Relaxed structures: I4/mmm Rb2HgO2(001) on I-42d CuInSe2(101)

7 cells of Rb2HgO2(001) on 3 of CuInSe2(101), with [1-10] along [010]; the film is strained by +0.1% and −3.8% in the plane and +1.3% along its normal. The learned potential PET-MAD placed the film on the substrate, for up to three pairs of terminations. DFT then relaxed up to 6 Å on each side of the interface, with the rest of the substrate held and the rest of the film rigid, and the same atoms of each slab alone.

The interface (30 Cu, 21 Hg, 30 In, 42 O, 42 Rb and 60 Se atoms), relaxed in r2SCAN+rVV10:
225
Lattice="5.7861 0 0 -2.893 19.4621 0 0 0 60.48" pbc="T T F"
Se 1.385 5.8 6.589
Se -1.508 12.288 6.589
Se 1.385 18.775 6.589
Se 4.601 3.359 7.757
Se 1.708 9.846 7.757
Se -1.185 16.334 7.757
In 3.33 1.174 7.964
In 0.437 7.661 7.964
In 3.33 14.148 7.964
In 2.916 5.156 8.531
In 0.023 11.643 8.531
In 2.916 18.131 8.531
Se 1.321 0.78 9.492
Se 4.214 7.267 9.492
Se 1.321 13.754 9.492
Cu -0.144 2.715 9.814
Cu 2.749 9.202 9.814
Cu -0.144 15.69 9.814
Se 1.292 4.567 10.526
Se -1.601 11.055 10.526
Se 1.292 17.542 10.526
Cu 2.911 0.029 11.155
Cu 0.018 6.517 11.155
Cu 2.911 13.004 11.155
Se 4.328 1.921 11.683
Se 1.434 8.408 11.683
Se -1.458 14.896 11.683
In 2.893 3.944 12.477
In 0 10.431 12.477
In 2.893 16.919 12.477
Se 4.514 5.888 13.125
Se 1.621 12.376 13.125
Se -1.272 18.863 13.125
In 0 1.345 13.772
In 2.893 7.833 13.772
In 0 14.32 13.772
Se 1.446 3.367 14.576
Se -1.446 9.855 14.576
Se 1.446 16.342 14.576
Cu 0 5.234 15.067
Cu 2.893 11.721 15.067
Cu 0 18.209 15.067
Se 4.165 0.691 15.714
Se 1.272 7.178 15.714
Se -1.621 13.666 15.714
Cu 2.893 2.635 16.362
Cu 0 9.123 16.362
Cu 2.893 15.61 16.362
Se 4.34 4.502 16.853
Se 1.446 10.989 16.853
Se -1.446 17.476 16.853
In 0 0.037 17.656
In 2.893 6.524 17.656
In 0 13.011 17.656
Se 1.621 1.981 18.304
Se 4.514 8.469 18.304
Se 1.621 14.956 18.304
In 0 3.925 18.951
In 2.893 10.413 18.951
In 0 16.9 18.951
Se 1.446 5.948 19.755
Se -1.446 12.435 19.755
Se 1.446 18.922 19.755
Cu 2.893 1.327 20.246
Cu 0 7.814 20.246
Cu 2.893 14.302 20.246
Se 4.165 3.271 20.893
Se 1.272 9.759 20.893
Se -1.621 16.246 20.893
Cu 2.893 5.216 21.54
Cu 0 11.703 21.54
Cu 2.893 18.19 21.54
Se 1.446 0.595 22.031
Se 4.34 7.082 22.031
Se 1.446 13.569 22.031
In 0 2.617 22.835
In 2.893 9.104 22.835
In 0 15.592 22.835
Se 1.621 4.561 23.483
Se -1.272 11.049 23.483
Se 1.621 17.536 23.483
In 2.893 0.018 24.13
In 0 6.506 24.13
In 2.893 12.993 24.13
Se 4.34 2.041 24.934
Se 1.446 8.528 24.934
Se -1.446 15.015 24.934
Cu 2.893 3.907 25.425
Cu 0 10.395 25.425
Cu 2.893 16.882 25.425
Se 4.165 5.851 26.072
Se 1.272 12.339 26.072
Se -1.621 18.826 26.072
Cu 0.003 1.304 26.699
Cu 2.908 7.804 26.696
Cu 0.005 14.287 26.707
Se 1.446 3.168 27.196
Se -1.436 9.659 27.212
Se 1.453 16.14 27.218
In -0.005 5.175 28
In 2.879 11.656 28.006
In -0.029 18.129 28.016
Se 4.464 0.678 28.617
Se 1.566 7.187 28.61
Se -1.34 13.674 28.627
In 2.83 2.608 29.338
In -0.089 9.095 29.387
In 2.762 15.557 29.417
Se 4.256 4.704 30.107
Se 1.356 11.196 30.12
Se -1.595 17.697 30.106
Cu 0.331 0.595 30.238
Cu 3.212 7.01 30.221
Cu 0.309 13.525 30.243
Cu 0.061 3.288 30.915
Cu 2.922 9.725 30.878
Cu -0.034 16.264 30.91
Se 1.713 1.898 31.549
Se 4.544 8.323 31.567
Se 1.573 14.873 31.623
Rb 3.464 4.027 34.34
Rb 0.606 6.842 34.385
Rb 0.645 12.386 34.367
Rb 0.619 17.952 34.354
Rb -2.207 15.172 34.467
Rb 0.554 1.255 34.64
Rb 3.498 9.627 34.6
O 3.465 1.259 35.029
O 0.578 4.078 34.985
O 3.494 6.795 34.985
O 0.614 9.622 35.023
O 3.537 12.413 35.008
O 0.663 15.174 34.984
O -2.272 17.926 35.006
Hg 0.588 4.073 36.945
Hg 3.496 6.798 36.945
Hg 0.637 15.166 36.945
Hg 3.477 1.261 36.986
Hg 0.608 9.613 36.981
Hg 3.515 12.405 36.966
Hg -2.282 17.925 36.965
O 0.601 4.046 38.915
O 3.496 6.819 38.915
O 0.601 9.603 38.949
O 3.494 12.385 38.935
O 0.606 15.163 38.915
O -2.291 17.942 38.934
O 3.492 1.262 38.954
Rb 0.603 1.262 39.376
Rb 3.496 4.043 39.376
Rb 0.603 6.823 39.376
Rb 3.496 9.603 39.376
Rb 0.603 12.384 39.376
Rb 3.496 15.164 39.376
Rb 0.603 17.944 39.376
Rb 3.495 1.262 41.721
Rb 0.602 4.042 41.721
Rb 3.495 6.822 41.721
Rb 0.602 9.603 41.721
Rb 3.495 12.383 41.721
Rb 0.602 15.163 41.721
Rb -2.291 17.944 41.721
O 0.602 1.26 42.177
O 3.495 4.041 42.177
O 0.602 6.821 42.177
O 3.495 9.601 42.177
O 0.602 12.382 42.177
O 3.495 15.162 42.177
O 0.602 17.942 42.177
Hg 0.601 1.261 44.162
Hg 3.494 4.041 44.162
Hg 0.601 6.821 44.162
Hg 3.494 9.601 44.162
Hg 0.601 12.382 44.162
Hg 3.494 15.162 44.162
Hg 0.601 17.942 44.162
O 0.602 1.261 46.147
O 3.495 4.041 46.147
O 0.602 6.822 46.147
O 3.495 9.602 46.147
O 0.602 12.382 46.147
O 3.495 15.163 46.147
O 0.602 17.943 46.147
Rb 3.496 1.262 46.6
Rb 0.603 4.043 46.6
Rb 3.496 6.823 46.6
Rb 0.603 9.603 46.6
Rb 3.496 12.384 46.6
Rb 0.603 15.164 46.6
Rb -2.29 17.944 46.6
Rb 0.602 1.262 48.945
Rb 3.495 4.042 48.945
Rb 0.602 6.822 48.945
Rb 3.495 9.603 48.945
Rb 0.602 12.383 48.945
Rb 3.495 15.163 48.945
Rb 0.602 17.944 48.945
O 3.495 1.26 49.401
O 0.602 4.041 49.401
O 3.495 6.821 49.401
O 0.602 9.601 49.401
O 3.495 12.382 49.401
O 0.602 15.162 49.401
O -2.291 17.942 49.401
Hg 3.497 1.264 51.369
Hg 0.604 4.044 51.369
Hg 3.497 6.825 51.369
Hg 0.604 9.605 51.369
Hg 3.497 12.385 51.369
Hg 0.604 15.166 51.369
Hg -2.289 17.946 51.369
O 3.503 1.267 53.339
O 0.61 4.048 53.339
O 3.503 6.828 53.339
O 0.61 9.608 53.339
O 3.503 12.389 53.339
O 0.61 15.169 53.339
O -2.283 17.949 53.339
Rb 0.607 1.268 53.882
Rb 3.5 4.048 53.882
Rb 0.607 6.828 53.882
Rb 3.5 9.608 53.882
Rb 0.607 12.389 53.882
Rb 3.5 15.169 53.882
Rb 0.607 17.949 53.882

The strained slab of I4/mmm Rb2HgO2(001) alone (21 Hg, 42 O and 42 Rb atoms), relaxed in r2SCAN+rVV10:
105
Lattice="5.7861 0 0 -2.893 19.4621 0 0 0 33.6" pbc="T T F"
Rb 0.604 1.265 7.134
Rb 3.497 4.045 7.134
Rb 0.604 6.825 7.134
Rb 3.497 9.605 7.134
Rb 0.604 12.386 7.134
Rb 3.497 15.166 7.134
Rb 0.604 17.946 7.134
O 3.498 1.265 7.618
O 0.605 4.045 7.618
O 3.498 6.825 7.618
O 0.605 9.606 7.618
O 3.498 12.386 7.618
O 0.605 15.166 7.618
O -2.288 17.947 7.618
Hg 3.495 1.262 9.586
Hg 0.602 4.043 9.586
Hg 3.495 6.823 9.586
Hg 0.602 9.603 9.586
Hg 3.495 12.384 9.586
Hg 0.602 15.164 9.586
Hg -2.291 17.944 9.586
O 3.492 1.26 11.553
O 0.599 4.04 11.553
O 3.492 6.821 11.553
O 0.599 9.601 11.553
O 3.492 12.381 11.553
O 0.599 15.162 11.553
O -2.294 17.942 11.553
Rb 0.6 1.26 12.017
Rb 3.493 4.041 12.017
Rb 0.6 6.821 12.017
Rb 3.493 9.601 12.017
Rb 0.6 12.382 12.017
Rb 3.493 15.162 12.017
Rb 0.6 17.942 12.017
Rb 3.492 1.26 14.363
Rb 0.599 4.04 14.363
Rb 3.492 6.82 14.363
Rb 0.599 9.601 14.363
Rb 3.492 12.381 14.363
Rb 0.599 15.161 14.363
Rb -2.294 17.942 14.363
O 0.599 1.258 14.819
O 3.492 4.039 14.819
O 0.599 6.819 14.819
O 3.492 9.599 14.819
O 0.599 12.38 14.819
O 3.492 15.16 14.819
O 0.599 17.94 14.819
Hg 0.598 1.258 16.803
Hg 3.491 4.039 16.803
Hg 0.598 6.819 16.803
Hg 3.491 9.599 16.803
Hg 0.599 12.38 16.803
Hg 3.491 15.16 16.803
Hg 0.598 17.94 16.803
O 0.6 1.259 18.788
O 3.493 4.039 18.788
O 0.6 6.82 18.788
O 3.493 9.6 18.788
O 0.6 12.38 18.788
O 3.493 15.161 18.788
O 0.6 17.941 18.788
Rb 3.493 1.26 19.241
Rb 0.6 4.041 19.241
Rb 3.493 6.821 19.241
Rb 0.6 9.601 19.241
Rb 3.493 12.382 19.241
Rb 0.6 15.162 19.241
Rb -2.293 17.942 19.241
Rb 0.599 1.26 21.587
Rb 3.492 4.04 21.587
Rb 0.599 6.82 21.587
Rb 3.492 9.601 21.587
Rb 0.599 12.381 21.587
Rb 3.492 15.161 21.587
Rb 0.599 17.942 21.587
O 3.492 1.258 22.043
O 0.599 4.039 22.043
O 3.492 6.819 22.043
O 0.599 9.599 22.043
O 3.492 12.38 22.043
O 0.599 15.16 22.043
O -2.294 17.94 22.043
Hg 3.494 1.262 24.011
Hg 0.601 4.042 24.011
Hg 3.494 6.823 24.011
Hg 0.601 9.603 24.011
Hg 3.494 12.383 24.011
Hg 0.601 15.164 24.011
Hg -2.292 17.944 24.011
O 3.501 1.265 25.98
O 0.608 4.046 25.98
O 3.501 6.826 25.98
O 0.608 9.606 25.98
O 3.501 12.386 25.98
O 0.608 15.167 25.98
O -2.285 17.947 25.98
Rb 0.605 1.265 26.523
Rb 3.498 4.046 26.523
Rb 0.605 6.826 26.523
Rb 3.498 9.606 26.523
Rb 0.605 12.387 26.523
Rb 3.498 15.167 26.523
Rb 0.605 17.947 26.523

The interface (30 Cu, 21 Hg, 30 In, 42 O, 42 Rb and 60 Se atoms), relaxed in r2SCAN+rVV10:
225
Lattice="5.7861 0 0 -2.893 19.4621 0 0 0 60.48" pbc="T T F"
Se 1.609 2.059 6.586
Se 4.502 8.546 6.586
Se 1.609 15.033 6.586
Cu 0.001 0.679 7.36
Cu 2.894 7.167 7.36
Cu 0.001 13.654 7.36
Cu 0.295 3.376 7.954
Cu 3.188 9.863 7.954
Cu 0.295 16.351 7.954
Se 1.304 5.729 8.133
Se -1.589 12.217 8.133
Se 1.304 18.704 8.133
In 2.776 1.387 8.778
In -0.118 7.874 8.778
In 2.775 14.361 8.778
Se 4.431 3.284 9.592
Se 1.538 9.772 9.592
Se -1.355 16.259 9.592
In 2.871 5.309 10.182
In -0.022 11.796 10.182
In 2.871 18.284 10.182
Se 1.455 0.802 10.984
Se 4.348 7.289 10.984
Se 1.455 13.777 10.984
Cu 0 2.654 11.476
Cu 2.893 9.141 11.476
Cu 0 15.628 11.476
Se 1.272 4.598 12.123
Se -1.621 11.085 12.123
Se 1.272 17.573 12.123
Cu 2.893 0.055 12.77
Cu 0 6.542 12.77
Cu 2.893 13.03 12.77
Se 4.34 1.921 13.261
Se 1.446 8.409 13.261
Se -1.446 14.896 13.261
In 2.893 3.944 14.065
In 0 10.431 14.065
In 2.893 16.919 14.065
Se 4.514 5.888 14.713
Se 1.621 12.376 14.713
Se -1.272 18.863 14.713
In 0 1.345 15.36
In 2.893 7.833 15.36
In 0 14.32 15.36
Se 1.446 3.367 16.164
Se -1.446 9.855 16.164
Se 1.446 16.342 16.164
Cu 0 5.234 16.655
Cu 2.893 11.721 16.655
Cu 0 18.209 16.655
Se 4.165 0.691 17.302
Se 1.272 7.178 17.302
Se -1.621 13.666 17.302
Cu 2.893 2.635 17.949
Cu 0 9.123 17.949
Cu 2.893 15.61 17.949
Se 4.34 4.502 18.44
Se 1.446 10.989 18.44
Se -1.446 17.476 18.44
In 0 0.037 19.244
In 2.893 6.524 19.244
In 0 13.011 19.244
Se 1.621 1.981 19.891
Se 4.514 8.469 19.891
Se 1.621 14.956 19.891
In 0 3.925 20.539
In 2.893 10.413 20.539
In 0 16.9 20.539
Se 1.446 5.948 21.342
Se -1.446 12.435 21.342
Se 1.446 18.922 21.342
Cu 2.893 1.327 21.833
Cu 0 7.814 21.833
Cu 2.893 14.302 21.833
Se 4.165 3.271 22.481
Se 1.272 9.759 22.481
Se -1.621 16.246 22.481
Cu 2.893 5.216 23.128
Cu 0 11.703 23.128
Cu 2.893 18.19 23.128
Se 1.446 0.595 23.619
Se 4.34 7.082 23.619
Se 1.446 13.569 23.619
In 0 2.617 24.423
In 2.893 9.104 24.423
In 0 15.592 24.423
Se 1.621 4.561 25.07
Se -1.272 11.049 25.07
Se 1.621 17.536 25.07
In 2.893 0.018 25.718
In 0 6.506 25.718
In 2.893 12.993 25.718
Se 4.318 2.04 26.53
Se 1.445 8.521 26.536
Se -1.46 15.012 26.536
Cu 0.01 10.406 27.027
Cu 2.887 16.899 27.045
Cu 2.879 3.923 27.057
Se 4.175 5.87 27.67
Se 1.283 12.359 27.679
Se -1.612 18.849 27.674
Cu -0.17 1.218 28.402
Cu 2.759 7.708 28.405
Cu -0.153 14.203 28.407
Se 1.265 3.174 28.696
Se 4.229 9.649 28.703
Se 1.296 16.149 28.707
In 2.954 11.785 29.618
In 0.016 5.31 29.661
In 0.021 18.284 29.655
In 3.371 2.78 30.073
In 0.451 9.271 30.225
In 3.348 15.739 30.156
Se 4.602 0.59 30.486
Se 1.712 7.077 30.473
Se -1.165 13.557 30.489
Se 4.187 4.65 31.544
Se 1.589 11.007 31.637
Se -1.518 17.587 31.582
Rb 2.904 8.321 34.325
Rb 2.944 13.841 34.373
Rb -2.833 19.429 34.397
Rb 3.002 2.759 34.459
Rb 0.113 5.517 34.467
Rb 0.09 16.641 34.51
Rb -0.034 11.102 34.594
O 0.106 2.732 35.029
O 2.984 5.553 35.017
O 0.028 8.299 34.978
O 2.887 11.086 35.045
O 0.048 13.876 35.029
O 2.971 16.624 35.004
O 0.075 19.445 35.009
Hg 0.036 8.293 36.939
Hg 0.08 2.732 36.985
Hg 2.969 5.541 36.974
Hg 2.909 11.082 37.001
Hg 0.051 13.874 36.985
Hg 2.959 16.632 36.962
Hg 0.058 19.435 36.966
O 2.947 5.522 38.944
O 0.049 8.298 38.909
O 2.946 16.641 38.932
O 0.048 19.422 38.936
O 0.052 2.739 38.954
O 2.939 11.08 38.969
O 0.052 13.863 38.953
Rb 2.944 2.74 39.386
Rb 0.051 5.521 39.386
Rb 2.944 8.301 39.386
Rb 0.051 11.081 39.386
Rb 2.944 13.862 39.386
Rb 0.051 16.642 39.386
Rb -2.842 19.422 39.386
Rb 0.05 2.74 41.731
Rb 2.943 5.52 41.731
Rb 0.05 8.3 41.731
Rb 2.943 11.081 41.731
Rb 0.05 13.861 41.731
Rb 2.943 16.641 41.731
Rb 0.05 19.422 41.731
O 2.943 2.738 42.187
O 0.05 5.519 42.187
O 2.943 8.299 42.187
O 0.05 11.079 42.187
O 2.943 13.86 42.187
O 0.05 16.64 42.187
O -2.843 19.42 42.187
Hg 2.943 2.739 44.171
Hg 0.05 5.519 44.171
Hg 2.943 8.299 44.171
Hg 0.05 11.079 44.171
Hg 2.943 13.86 44.171
Hg 0.05 16.64 44.171
Hg -2.843 19.42 44.171
O 2.944 2.739 46.156
O 0.051 5.519 46.156
O 2.944 8.3 46.156
O 0.051 11.08 46.156
O 2.944 13.86 46.156
O 0.051 16.64 46.156
O -2.842 19.421 46.156
Rb 0.051 2.74 46.609
Rb 2.944 5.521 46.609
Rb 0.051 8.301 46.609
Rb 2.944 11.081 46.609
Rb 0.051 13.862 46.609
Rb 2.944 16.642 46.609
Rb 0.051 19.422 46.609
Rb 2.943 2.74 48.955
Rb 0.05 5.52 48.955
Rb 2.943 8.3 48.955
Rb 0.05 11.081 48.955
Rb 2.943 13.861 48.955
Rb 0.05 16.641 48.955
Rb -2.843 19.422 48.955
O 0.05 2.738 49.411
O 2.944 5.519 49.411
O 0.05 8.299 49.411
O 2.944 11.079 49.411
O 0.05 13.86 49.411
O 2.944 16.64 49.411
O 0.05 19.42 49.411
Hg 0.053 2.742 51.379
Hg 2.946 5.522 51.379
Hg 0.053 8.303 51.379
Hg 2.946 11.083 51.379
Hg 0.053 13.863 51.379
Hg 2.946 16.643 51.379
Hg 0.053 19.424 51.379
O 0.059 2.745 53.348
O 2.952 5.526 53.348
O 0.059 8.306 53.348
O 2.952 11.086 53.348
O 0.059 13.867 53.348
O 2.952 16.647 53.348
O 0.059 19.427 53.348
Rb 2.949 2.745 53.892
Rb 0.056 5.526 53.892
Rb 2.949 8.306 53.892
Rb 0.056 11.086 53.892
Rb 2.949 13.867 53.892
Rb 0.056 16.647 53.892
Rb -2.837 19.427 53.892
